Relaxed structures from a DFT study of interstitial O near the interface of HfO2/SiO2 on Si(001)

They can include metastable forms and reference structures, such as a clean host or a free molecule. Learned potentials proposed many of the starting structures, and made any amorphous part.

A periodic cell (H4Hf33O131Si122, charge -2), relaxed in r2SCAN:
290
Lattice="10.8885 0 0 0 10.8885 0 1.0762 -0.3654 37.9438" pbc="T T T"
O 2.857 2.733 0.091
O 8.32 8.114 0.141
Si 9.463 9.272 0.248
Si 4.035 3.858 0.275
Si 1.598 1.739 0.409
Si 2.004 7.054 0.369
Si 4.1 9.388 0.406
Si 7.204 6.979 0.482
Si 7.511 1.803 0.561
Si 9.181 3.583 0.591
Si 0.241 8.153 1.531
Si 2.827 0.055 1.603
Si 5.673 2.784 1.641
Si 8.485 0.022 1.699
Si 3.03 5.467 1.708
Si 5.634 8.199 1.728
Si 0.105 2.773 1.838
Si 8.31 5.393 1.781
Si 4.269 1.384 2.97
Si 9.782 6.801 2.991
Si 1.528 9.538 2.991
Si 7.034 9.579 3.035
Si 6.926 4.112 3.146
Si 1.561 4.165 3.064
Si 4.344 6.808 3.12
Si 9.784 1.301 3.18
Si 5.631 0.032 4.376
Si 2.927 2.746 4.374
Si 8.347 2.712 4.43
Si 0.214 5.498 4.435
Si 2.911 8.194 4.38
Si 8.401 8.175 4.363
Si 0.253 -0.044 4.487
Si 5.646 5.47 4.529
Si 1.603 1.379 5.786
Si 6.975 1.375 5.778
Si 4.251 4.086 5.804
Si 9.731 4.097 5.768
Si 7.056 6.845 5.801
Si 1.564 6.855 5.785
Si 4.285 9.549 5.757
Si 9.73 9.507 5.793
Si 8.356 0.01 7.109
Si 0.21 2.737 7.132
Si 2.909 5.479 7.137
Si 5.657 8.196 7.138
Si 2.952 0.024 7.155
Si 5.629 2.733 7.151
Si 8.393 5.458 7.159
Si 11.088 8.171 7.17
Si 4.298 1.381 8.542
Si 9.712 1.369 8.478
Si 1.562 4.122 8.498
Si 6.996 4.099 8.498
Si 4.288 6.817 8.502
Si 9.741 6.81 8.545
Si 1.576 9.54 8.501
Si 7.019 9.562 8.5
Si 11.078 0.005 9.83
Si 8.353 2.734 9.848
Si 5.669 0.011 9.883
Si 2.922 2.774 9.864
Si 11.097 5.441 9.898
Si 5.655 5.467 9.874
Si 2.955 8.198 9.874
Si 8.354 8.186 9.869
Si 1.489 1.436 11.151
Si 9.733 4.048 11.221
Si 1.592 6.825 11.232
Si 6.941 6.891 11.244
Si 9.722 9.545 11.232
Si 7.026 1.365 11.257
Si 4.304 4.112 11.267
Si 4.367 9.504 11.258
Si 2.94 0.087 12.392
Si 8.36 5.506 12.478
Si 8.323 -0.056 12.617
Si 10.886 2.527 12.606
Si 5.661 2.714 12.637
Si 2.964 5.51 12.63
Si 11.101 8.186 12.583
Si 5.763 8.28 12.775
Si 1.478 4.009 13.623
Si 1.643 9.627 13.771
Si 4.257 1.295 13.935
Si 7.05 4.16 13.892
Si 9.703 6.822 13.92
Si 4.282 6.902 14.046
Si 9.291 0.922 14.513
Si 7.248 9.805 14.557
Si 2.571 2.525 15.02
Si 10.944 5.177 15.02
Si 0.502 0.182 15.22
Si 8.669 3.051 15.191
Si 3.281 8.74 15.211
Si 5.901 5.709 15.283
Si 5.055 10.389 15.284
O 8.203 0.012 15.466
Si 8.215 7.846 15.483
O 1.501 1.427 15.604
O 9.861 4.092 15.68
O 7.063 6.726 15.817
H 0.83 5.811 16.119
O 3.027 3.332 16.379
O 7.815 2.709 16.558
H 5.072 0.01 16.697
O 5.304 5.122 16.703
O 2.531 8.576 16.718
O 11.292 10.235 16.653
O 8.945 8.041 16.98
Si 1.349 9.302 17.566
Si 2.579 3.365 17.917
O 10.041 5.881 18.033
Si 7.803 2.79 18.137
O 1.049 3.919 18.098
Si 5.282 4.643 18.217
Si 9.826 7.48 18.199
O 11.272 8.204 18.285
O 2.708 1.88 18.545
O 6.404 3.516 18.542
O 9.233 3.439 18.627
O 3.755 4.251 18.64
Si 10.511 4.468 18.662
O 2.043 10.191 18.754
O 7.604 1.37 18.869
O 5.8 5.745 19.324
Si 2.106 0.736 19.488
O 9.046 7.719 19.659
O 0.594 1.246 19.863
O 6.71 10.037 19.97
Si 7.58 0.513 20.212
O 10.77 4.754 20.242
O 9.157 0.212 20.519
Si 6.356 5.223 20.765
O 2.964 0.611 20.862
Si 10.435 1.022 21.039
O 7.821 4.601 21.058
Si 9.214 7.983 21.239
Hf 6.014 8.775 21.271
O 5.285 4.168 21.428
O 7.071 1.222 21.58
O 6.362 6.66 21.552
O 3.249 5.768 21.672
O 10.349 8.968 21.655
Hf 9.712 4.465 21.791
O 10.057 2.41 21.884
O 4.161 8.24 21.924
O 9.353 6.581 22.119
O 7.853 8.546 22.055
O 2.839 3.161 22.166
Si 3.891 4.372 22.181
O 1.557 7.71 22.159
O 11.131 0.302 22.325
Si 3.017 7.191 22.379
O 5.439 10.254 22.549
Hf 3.135 1.047 22.757
O 11.28 4.806 23.145
Hf 0.713 9.253 23.134
Hf 7.58 6.617 23.321
O 2.613 9.968 23.289
Hf 6.588 0.86 23.469
O 4.902 1.947 23.546
O 1.605 1.833 23.752
O 3.85 4.594 23.847
O 6.466 4.991 23.832
Hf 10.449 1.559 23.925
O 8.416 1.988 23.977
O 8.855 4.863 23.96
O 3.346 7.201 24.055
O 5.886 7.602 24.071
Hf 4.465 9.19 24.101
Hf 1.849 3.843 24.164
Hf 10.428 6.046 24.706
O 11.464 7.845 24.667
O 10.636 10.624 24.721
O 8.723 7.456 24.782
O 6.234 10.162 24.864
Hf 7.51 3.603 25.009
Hf 5.041 5.919 24.988
O 3.727 0.346 25.065
O 10.998 3.075 25.256
O 6.583 1.679 25.512
O 1.376 5.493 25.454
Hf 4.542 2.201 25.686
O 2.723 3.024 25.898
O 5.592 4.011 25.951
Hf 2.161 7.327 26.001
O 3.72 8.781 26.017
O 6.699 6.28 26.334
O 3.757 6.025 26.509
O 8.613 9.775 26.508
O 9.792 6.005 26.593
Hf 6.836 -0.226 26.72
O 1.463 0.782 26.844
Hf 8.303 7.589 26.767
Hf 10.532 10.43 26.773
O 7.999 3.762 26.906
O 1.289 9.132 26.863
Hf 3.035 10.483 26.891
O 9.928 1.456 27.034
Hf 0.945 2.722 27.142
O 4.695 0.92 27.345
O 6.487 8.849 27.542
Hf 6.512 4.921 27.892
O 9.979 7.953 28.007
O 1.948 6.914 28.064
O 7.266 1.146 28.171
O 10.394 3.92 28.191
O 2.237 3.805 28.312
Hf 8.881 2.503 28.37
O 4.901 3.7 28.483
Hf 3.386 5.481 28.491
O 8.032 6.175 28.546
Hf 9.964 5.863 28.732
O 5.226 6.413 28.843
O 2.783 9.728 28.861
O 10.623 10.341 28.863
Hf 0.838 8.52 28.966
Hf 5.596 1.887 29.192
O 0.925 1.876 29.342
O 7.301 3.471 29.398
Hf 5.759 8.354 29.371
O 5.41 10.513 29.663
O 3.722 1.521 29.884
O 11.071 6.944 30.1
Hf 2.355 2.984 30.19
O 9.279 1.884 30.264
O 7.376 8.223 30.348
O 2.895 5.127 30.375
Hf 3.603 10.38 30.517
Hf 10.899 0.497 30.573
O 9.539 4.669 30.727
O 4.407 8.491 30.88
O 0.921 9.368 30.875
O 5.849 2.508 31.229
Hf 7.928 3.25 31.387
O 1.941 0.862 31.594
O 1.053 3.692 31.648
Si 10.574 4.509 31.949
Si 7.709 8.41 31.919
O 3.502 3.39 32.057
O 7.068 4.935 32.057
Hf 11.164 7.875 32.13
O 2.392 7.22 32.245
O 9.17 7.845 32.171
O 9.88 0.098 32.265
O 7.464 9.956 32.3
Si 4.829 2.604 32.504
Hf 2.511 5.19 32.456
O 7.806 1.708 32.608
O 11.234 5.821 32.609
O 6.501 7.595 32.736
O 3.201 9.843 32.691
Si 8.408 0.251 32.914
O 4.253 1.119 32.862
O 4.722 5.952 32.928
Hf 4.051 7.96 32.95
Si 2.738 0.481 32.986
O 9.751 3.6 33.049
Si 6.373 5.943 33.079
O 5.437 3.318 33.835
O 11.18 8.732 33.912
O 1.913 0.783 34.302
O 2.439 5.21 34.411
O 8.255 0.073 34.533
O 7.181 5.841 34.489
Si 9.973 3.445 34.718
O 3.408 7.625 34.799
O 11.5 2.888 35.041
O 8.771 2.517 35.227
O 9.247 7.473 35.209
O 3.477 2.544 35.294
O 9.629 4.923 35.258
Si 1.947 1.961 35.435
Si 5.105 2.802 35.37
Si 2.435 6.463 35.438
Si 10.741 8.149 35.35
O 6.188 1.569 35.498
Si 8.476 6.069 35.465
Si 7.802 1.247 35.553
O 11.81 6.985 35.691
O 5.435 3.812 36.6
O 10.802 9.23 36.583
O 1.857 1.273 36.891
O 2.855 5.899 36.895
O 8.155 0.792 37.045
O 7.854 6.001 36.956
H 5.821 9.592 37.132
H 10.724 3.625 37.191
O 4.096 7.888 37.854

A periodic cell (H4Hf33O131Si122, charge -2), relaxed in r2SCAN:
290
Lattice="10.8885 0 0 0 10.8885 0 1.0762 -0.3654 37.9438" pbc="T T T"
O 2.834 2.744 0.095
O 8.294 8.127 0.142
Si 9.443 9.279 0.246
Si 4.016 3.865 0.276
Si 1.577 1.746 0.407
Si 1.98 7.058 0.368
Si 4.07 9.397 0.391
Si 7.182 6.986 0.477
Si 7.491 1.81 0.56
Si 9.156 3.592 0.583
Si 0.216 8.157 1.527
Si 2.803 0.061 1.596
Si 5.65 2.79 1.639
Si 8.463 0.03 1.696
Si 3.008 5.475 1.705
Si 5.603 8.208 1.71
Si 0.079 2.781 1.829
Si 8.285 5.401 1.776
Si 4.241 1.391 2.962
Si 9.755 6.81 2.984
Si 1.502 9.545 2.984
Si 7 9.587 3.017
Si 6.902 4.12 3.141
Si 1.532 4.174 3.051
Si 4.319 6.82 3.111
Si 9.759 1.311 3.175
Si 8.364 8.186 4.343
Si 5.599 0.037 4.363
Si 8.318 2.718 4.425
Si 2.894 2.753 4.358
Si 0.184 5.503 4.423
Si 2.883 8.202 4.371
Si 0.227 -0.034 4.478
Si 5.619 5.483 4.519
Si 4.253 9.56 5.748
Si 1.574 1.392 5.778
Si 6.94 1.377 5.765
Si 4.216 4.097 5.78
Si 9.703 4.103 5.76
Si 1.531 6.862 5.768
Si 7.028 6.859 5.788
Si 9.684 9.525 5.767
Si 2.918 0.035 7.146
Si 8.325 0.026 7.105
Si 5.584 2.734 7.122
Si 11.068 2.744 7.13
Si 2.873 5.481 7.117
Si 8.36 5.466 7.141
Si 5.631 8.213 7.126
Si 11.032 8.178 7.127
Si 1.495 9.557 8.45
Si 4.263 1.395 8.535
Si 9.673 1.388 8.485
Si 1.534 4.128 8.492
Si 6.959 4.091 8.456
Si 4.255 6.826 8.467
Si 9.713 6.817 8.521
Si 6.994 9.575 8.498
Si 11.021 0.002 9.83
Si 8.32 2.777 9.848
Si 5.605 5.437 9.819
Si 2.865 8.202 9.782
Si 5.668 0.06 9.876
Si 2.875 2.771 9.87
Si 11.072 5.461 9.88
Si 8.333 8.187 9.855
Si 4.227 9.566 11.108
Si 1.409 1.45 11.156
Si 9.693 4.112 11.22
Si 1.565 6.848 11.21
Si 6.933 6.813 11.167
Si 9.68 9.535 11.25
Si 7.015 1.427 11.289
Si 4.271 4.117 11.255
Si 2.894 0.12 12.38
Si 5.476 8.114 12.46
Si 8.249 -0.07 12.62
Si 10.779 2.542 12.591
Si 2.914 5.501 12.604
Si 8.355 5.556 12.554
Si 11.089 8.175 12.595
Si 5.652 2.793 12.67
Si 1.403 4.024 13.585
Si 6.817 9.369 13.837
Si 1.678 9.595 13.762
Si 4.222 1.344 13.905
Si 7.113 4.152 13.987
Si 4.27 6.848 14.048
Si 9.672 6.923 14.019
Si 9.236 0.454 14.683
Si 2.531 2.564 14.98
Si 10.852 5.125 15.024
Si 5.091 10.382 15.095
Si 0.569 0.133 15.231
Si 8.717 2.784 15.151
Si 3.32 8.73 15.194
Si 6.061 5.901 15.321
O 1.44 1.481 15.542
Si 8.298 8.315 15.47
O 9.861 3.912 15.617
O 8.732 10.018 15.611
O 7.101 7.061 15.766
H 0.776 5.666 16.141
O 3.028 3.347 16.34
H 5.509 -0.136 16.482
O 7.924 2.448 16.566
O 5.362 5.367 16.724
O 2.622 8.563 16.724
O 0.556 10.265 16.701
O 8.954 8.043 17.044
Si 1.448 9.281 17.6
Si 2.633 3.365 17.894
O 10.103 5.882 18.046
Si 7.862 2.776 18.113
O 1.111 3.918 18.124
Si 5.344 4.721 18.176
Si 9.872 7.487 18.203
O 11.343 8.19 18.288
O 6.494 3.603 18.367
O 2.77 1.871 18.514
O 9.289 3.434 18.585
O 3.832 4.25 18.576
Si 10.563 4.467 18.665
O 2.146 10.164 18.796
O 7.571 1.444 18.967
O 5.831 5.744 19.363
Si 2.187 0.735 19.487
O 9.121 7.702 19.69
O 0.673 1.24 19.866
O 6.764 10.041 19.997
Si 7.635 0.514 20.252
O 10.794 4.728 20.254
O 9.226 0.22 20.482
Si 6.384 5.215 20.795
O 3.048 0.639 20.863
Si 10.5 1.018 21.032
O 7.849 4.582 21.067
Si 9.253 7.967 21.265
Hf 6.052 8.771 21.286
O 5.313 4.151 21.444
O 7.16 1.186 21.647
O 6.39 6.647 21.586
O 3.282 5.763 21.683
O 10.361 8.973 21.708
Hf 9.74 4.453 21.803
O 10.098 2.397 21.886
O 4.197 8.234 21.934
O 9.389 6.566 22.148
O 7.884 8.525 22.073
O 2.863 3.16 22.181
Si 3.918 4.367 22.196
O 1.59 7.713 22.163
O 11.193 0.301 22.322
Si 3.05 7.189 22.387
O 5.483 10.242 22.573
Hf 3.171 1.047 22.767
O 11.305 4.795 23.159
Hf 0.752 9.252 23.151
Hf 7.609 6.611 23.346
O 2.657 9.968 23.294
Hf 6.625 0.842 23.513
O 4.936 1.936 23.565
O 1.64 1.828 23.771
O 6.493 4.983 23.848
Hf 10.484 1.555 23.924
O 3.878 4.589 23.861
O 8.453 1.988 24.008
O 8.88 4.858 23.984
O 3.373 7.197 24.065
O 5.914 7.594 24.095
Hf 4.496 9.182 24.116
Hf 1.877 3.838 24.179
Hf 10.455 6.043 24.717
O 11.497 7.84 24.678
O 10.664 10.621 24.726
O 8.753 7.457 24.801
O 6.257 10.148 24.895
Hf 7.54 3.599 25.027
Hf 5.067 5.912 25.002
O 3.754 0.341 25.085
O 11.024 3.064 25.266
O 6.612 1.669 25.54
O 1.401 5.487 25.468
Hf 4.568 2.195 25.704
O 2.75 3.02 25.915
O 5.618 4.003 25.968
Hf 2.186 7.321 26.014
O 3.742 8.775 26.031
O 6.725 6.271 26.347
O 3.781 6.018 26.522
O 8.637 9.772 26.526
O 9.818 5.999 26.605
Hf 6.859 -0.233 26.749
Hf 8.325 7.584 26.782
Hf 10.555 10.429 26.781
O 1.485 0.777 26.855
O 8.023 3.758 26.925
O 1.31 9.127 26.874
Hf 3.057 10.478 26.903
O 9.95 1.453 27.05
Hf 0.964 2.716 27.152
O 4.718 0.915 27.364
O 6.511 8.837 27.56
Hf 6.533 4.915 27.905
O 9.999 7.946 28.022
O 1.969 6.909 28.076
O 7.289 1.139 28.197
O 10.417 3.914 28.205
O 2.255 3.798 28.325
Hf 8.903 2.499 28.385
O 4.918 3.694 28.493
Hf 3.405 5.472 28.502
O 8.053 6.168 28.558
Hf 9.984 5.856 28.743
O 5.244 6.404 28.857
O 2.799 9.722 28.874
O 10.641 10.336 28.87
Hf 0.857 8.515 28.976
Hf 5.612 1.884 29.204
O 0.938 1.868 29.351
O 7.315 3.465 29.411
Hf 5.772 8.345 29.383
O 5.426 10.505 29.676
O 3.738 1.516 29.896
O 11.09 6.938 30.112
Hf 2.366 2.976 30.2
O 9.297 1.883 30.281
O 2.909 5.121 30.385
O 7.388 8.212 30.358
Hf 3.62 10.376 30.528
Hf 10.911 0.49 30.583
O 9.548 4.668 30.732
O 4.417 8.484 30.893
O 0.931 9.364 30.886
O 5.857 2.506 31.241
Hf 7.939 3.246 31.398
O 1.952 0.858 31.601
O 1.059 3.687 31.655
Si 7.717 8.401 31.929
Si 10.581 4.505 31.954
O 3.506 3.383 32.067
O 7.072 4.932 32.059
Hf 11.171 7.869 32.136
O 9.177 7.834 32.183
O 9.887 0.09 32.274
O 2.397 7.216 32.253
O 7.472 9.947 32.308
Si 4.835 2.601 32.512
Hf 2.517 5.186 32.461
O 7.812 1.7 32.616
O 11.24 5.815 32.619
O 6.505 7.589 32.744
O 3.211 9.839 32.702
Si 8.414 0.244 32.92
O 4.261 1.115 32.874
O 4.724 5.946 32.933
Si 2.746 0.477 32.994
Hf 4.056 7.954 32.958
O 9.75 3.597 33.051
Si 6.374 5.936 33.081
O 5.439 3.321 33.841
O 11.183 8.732 33.916
O 1.914 0.78 34.304
O 2.439 5.205 34.417
O 8.256 0.069 34.54
O 7.18 5.832 34.491
Si 9.97 3.443 34.72
O 3.41 7.619 34.807
O 11.497 2.887 35.04
O 8.767 2.517 35.229
O 9.244 7.471 35.209
O 3.473 2.542 35.297
O 9.628 4.921 35.26
Si 1.943 1.961 35.434
Si 5.101 2.802 35.373
Si 2.431 6.458 35.44
Si 10.738 8.149 35.35
O 6.182 1.568 35.5
Si 8.474 6.066 35.464
Si 7.796 1.246 35.553
O 11.807 6.985 35.694
O 5.425 3.813 36.604
O 10.791 9.231 36.582
O 1.844 1.274 36.889
O 2.842 5.891 36.9
O 8.142 0.792 37.046
O 7.846 6.001 36.952
H 5.786 9.602 37.114
H 10.701 3.632 37.185
O 4.062 7.899 37.846

A periodic cell (H4Hf33O131Si122, charge -1, net moment 1 μB), relaxed in r2SCAN:
290
Lattice="10.8885 0 0 0 10.8885 0 1.0762 -0.3654 37.9438" pbc="T T T"
O 2.81 2.746 0.107
O 8.268 8.131 0.153
Si 9.421 9.278 0.244
Si 3.994 3.864 0.275
Si 1.553 1.744 0.403
Si 1.954 7.053 0.364
Si 4.04 9.396 0.377
Si 7.159 6.984 0.471
Si 7.47 1.811 0.553
Si 9.132 3.592 0.576
Si 0.19 8.152 1.522
Si 2.776 0.058 1.587
Si 5.627 2.786 1.633
Si 8.439 0.03 1.688
Si 2.984 5.473 1.701
Si 5.573 8.206 1.694
Si 10.938 2.777 1.821
Si 8.259 5.397 1.77
Si 4.213 1.387 2.949
Si 1.503 4.172 3.037
Si 9.727 6.806 2.973
Si 1.474 9.542 2.973
Si 6.967 9.588 2.995
Si 6.875 4.118 3.134
Si 4.292 6.822 3.1
Si 9.73 1.31 3.167
Si 5.568 0.032 4.346
Si 2.862 2.749 4.339
Si 8.328 8.186 4.317
Si 8.288 2.713 4.415
Si 0.154 5.496 4.409
Si 2.853 8.198 4.359
Si 0.197 -0.038 4.465
Si 5.588 5.482 4.506
Si 6.906 1.369 5.749
Si 9.674 4.098 5.744
Si 9.645 9.518 5.742
Si 4.223 9.557 5.731
Si 1.542 1.39 5.76
Si 4.181 4.093 5.759
Si 1.5 6.854 5.75
Si 6.997 6.864 5.766
Si 2.886 0.032 7.122
Si 8.29 0.016 7.085
Si 5.547 2.73 7.097
Si 11.037 2.739 7.114
Si 2.839 5.472 7.1
Si 8.327 5.468 7.108
Si 5.597 8.211 7.11
Si 10.989 8.168 7.095
Si 6.919 4.1 8.412
Si 4.22 6.818 8.443
Si 1.45 9.551 8.402
Si 4.227 1.395 8.512
Si 9.634 1.384 8.457
Si 1.502 4.121 8.481
Si 9.681 6.802 8.497
Si 6.958 9.571 8.484
Si 2.809 8.193 9.731
Si 10.991 -0.007 9.788
Si 8.28 2.795 9.796
Si 5.568 5.425 9.792
Si 8.296 8.163 9.826
Si 5.633 0.069 9.855
Si 2.844 2.764 9.86
Si 11.036 5.451 9.868
Si 4.171 9.56 11.043
Si 1.375 1.427 11.128
Si 6.914 6.774 11.146
Si 6.968 1.48 11.247
Si 4.245 4.113 11.246
Si 9.656 4.088 11.198
Si 1.536 6.838 11.187
Si 9.663 9.504 11.192
Si 2.859 0.1 12.35
Si 5.391 8.068 12.361
Si 8.264 -0.016 12.495
Si 10.741 2.512 12.564
Si 2.88 5.49 12.589
Si 8.31 5.501 12.558
Si 11.072 8.174 12.573
Si 5.616 2.814 12.696
Si 6.555 9.64 13.499
Si 1.372 3.992 13.561
Si 1.648 9.593 13.754
Si 4.152 1.35 13.88
Si 9.697 6.845 13.966
Si 4.23 6.871 14.018
Si 7.086 4.148 14.07
Si 9.171 0.354 14.596
Si 2.454 2.528 14.982
Si 10.841 5.06 15.021
Si 5.036 10.418 15.08
Si 0.507 0.084 15.236
Si 8.716 2.693 15.169
Si 3.295 8.745 15.187
Si 6.06 6.037 15.286
O 8.549 9.785 15.374
O 1.336 1.461 15.544
O 9.839 3.858 15.6
O 7.056 7.339 15.573
Si 8.512 8.147 15.578
H 0.745 5.619 16.141
O 3.013 3.295 16.319
H 5.6 -0.133 16.42
O 8.153 2.186 16.638
O 2.62 8.595 16.721
O 0.481 10.198 16.697
O 5.415 5.661 16.753
O 9.057 7.954 17.113
Si 1.457 9.304 17.622
Si 2.711 3.364 17.896
O 6.628 3.711 17.998
Si 7.939 2.774 18.105
Si 5.445 4.796 18.102
O 10.214 5.855 18.103
O 1.197 3.919 18.162
Si 9.978 7.438 18.314
O 0.522 8.196 18.362
O 3.949 4.265 18.472
O 2.864 1.896 18.562
O 9.36 3.427 18.594
Si 10.649 4.432 18.731
O 2.158 10.231 18.765
O 7.46 1.61 19.108
O 5.941 5.688 19.369
Si 2.239 0.771 19.527
O 9.159 7.672 19.732
O 0.734 1.297 19.903
O 6.795 10.083 20.022
Si 7.655 0.562 20.297
O 10.854 4.693 20.312
O 9.267 0.293 20.39
Si 6.428 5.22 20.839
O 3.092 0.623 20.894
Si 10.526 1.049 21.04
O 7.885 4.574 21.095
Si 9.28 7.974 21.31
Hf 6.079 8.813 21.327
O 5.339 4.165 21.463
O 6.43 6.67 21.589
O 7.25 1.156 21.737
O 3.308 5.77 21.691
O 10.395 8.991 21.689
O 10.109 2.408 21.912
Hf 9.768 4.456 21.859
O 4.224 8.242 21.921
O 7.916 8.549 22.099
O 2.903 3.157 22.197
Si 3.943 4.377 22.218
O 9.417 6.577 22.185
O 1.617 7.725 22.163
O 11.18 0.305 22.331
Si 3.076 7.202 22.39
O 5.484 10.272 22.608
Hf 3.22 1.053 22.808
O 11.334 4.805 23.187
Hf 0.773 9.259 23.161
O 2.671 9.972 23.309
Hf 7.628 6.631 23.381
Hf 6.654 0.841 23.587
O 4.977 1.958 23.607
O 1.662 1.825 23.774
Hf 10.503 1.552 23.948
O 3.893 4.606 23.878
O 6.515 5 23.855
O 8.904 4.865 24.003
O 8.478 2 24.055
O 3.397 7.214 24.069
O 5.933 7.612 24.102
Hf 4.506 9.194 24.147
Hf 1.901 3.837 24.204
Hf 10.477 6.049 24.747
O 11.521 7.841 24.681
O 10.682 10.615 24.737
O 8.777 7.468 24.827
O 6.275 10.143 24.933
Hf 7.559 3.61 25.049
Hf 5.087 5.923 25.016
O 3.777 0.347 25.091
O 11.051 3.066 25.28
O 1.423 5.49 25.492
O 6.638 1.669 25.589
Hf 4.593 2.203 25.745
O 2.771 3.019 25.931
O 5.636 4.012 25.969
Hf 2.204 7.325 26.031
O 3.76 8.78 26.052
O 6.746 6.27 26.353
O 3.802 6.027 26.533
O 9.837 6 26.627
O 8.648 9.778 26.552
Hf 6.866 -0.239 26.796
Hf 8.339 7.59 26.811
Hf 10.566 10.432 26.799
O 1.497 0.778 26.859
O 8.04 3.763 26.944
O 1.321 9.126 26.886
Hf 3.065 10.481 26.922
O 9.963 1.457 27.062
Hf 0.975 2.715 27.173
O 4.733 0.9 27.383
O 6.531 8.819 27.581
Hf 6.547 4.917 27.92
O 10.01 7.947 28.043
O 1.988 6.912 28.091
O 7.307 1.133 28.232
O 10.431 3.915 28.222
O 2.271 3.794 28.337
Hf 8.917 2.499 28.405
O 4.933 3.678 28.481
Hf 3.414 5.469 28.513
O 8.062 6.172 28.571
Hf 9.994 5.854 28.765
O 5.256 6.391 28.871
O 2.804 9.728 28.886
O 10.653 10.337 28.882
Hf 0.868 8.515 28.991
Hf 5.626 1.885 29.224
O 0.948 1.864 29.355
O 7.325 3.467 29.425
Hf 5.779 8.333 29.402
O 5.438 10.493 29.684
O 3.751 1.514 29.909
O 11.106 6.934 30.125
Hf 2.373 2.97 30.213
O 9.312 1.89 30.299
O 2.924 5.115 30.394
O 7.395 8.199 30.373
Hf 3.633 10.373 30.539
Hf 10.92 0.489 30.598
O 9.551 4.676 30.739
O 4.418 8.476 30.903
O 0.934 9.364 30.898
O 5.861 2.511 31.252
Hf 7.945 3.249 31.413
O 1.958 0.86 31.607
O 1.06 3.69 31.658
Si 7.72 8.395 31.944
Si 10.584 4.509 31.96
O 3.503 3.378 32.08
O 7.071 4.933 32.063
Hf 11.172 7.869 32.147
O 9.179 7.828 32.2
O 9.889 0.086 32.282
O 2.398 7.216 32.264
O 7.473 9.943 32.312
Si 4.835 2.601 32.521
Hf 2.519 5.187 32.467
O 7.811 1.697 32.623
O 11.241 5.815 32.631
O 3.215 9.839 32.71
O 6.503 7.587 32.756
Si 8.415 0.24 32.924
O 4.266 1.113 32.884
O 4.72 5.943 32.938
Si 2.75 0.476 33
Hf 4.056 7.953 32.97
O 9.745 3.597 33.052
Si 6.369 5.934 33.086
O 5.436 3.325 33.849
O 11.183 8.734 33.925
O 1.91 0.778 34.306
O 2.433 5.197 34.423
O 8.252 0.065 34.544
O 7.173 5.825 34.496
Si 9.962 3.441 34.72
O 3.405 7.611 34.818
O 11.488 2.886 35.042
O 8.76 2.515 35.233
O 9.238 7.468 35.216
O 3.466 2.54 35.305
O 9.623 4.919 35.263
Si 1.934 1.96 35.431
Si 5.092 2.801 35.375
Si 2.421 6.452 35.443
Si 10.732 8.146 35.353
Si 7.787 1.244 35.549
O 6.173 1.568 35.504
Si 8.468 6.062 35.463
O 11.8 6.984 35.705
O 5.412 3.81 36.611
O 10.777 9.229 36.587
O 1.826 1.272 36.888
O 2.825 5.877 36.904
O 8.126 0.788 37.045
O 7.835 5.994 36.951
H 5.754 9.602 37.101
H 10.684 3.638 37.182
O 4.027 7.9 37.844
